Relaxed crystal structures

Cu2TeSe3 (Cc), relaxed in r2SCAN+rVV10:
{"group": "Cc", "cell": {"a": 6.733, "b": 11.481, "c": 7.526, "beta": 110.29}, "sites": [["Cu", "4a", 0, 0.0577, 0], ["Cu", "4a", 0.0533, 0.2636, 0.528], ["Te", "4a", 0.0059, 0.3635, 0.9711], ["Se", "4a", 0.3688, 0.0577, 0.0468], ["Se", "4a", 0.409, 0.3951, 0.1595], ["Se", "4a", 0.4238, 0.2874, 0.6925]]}
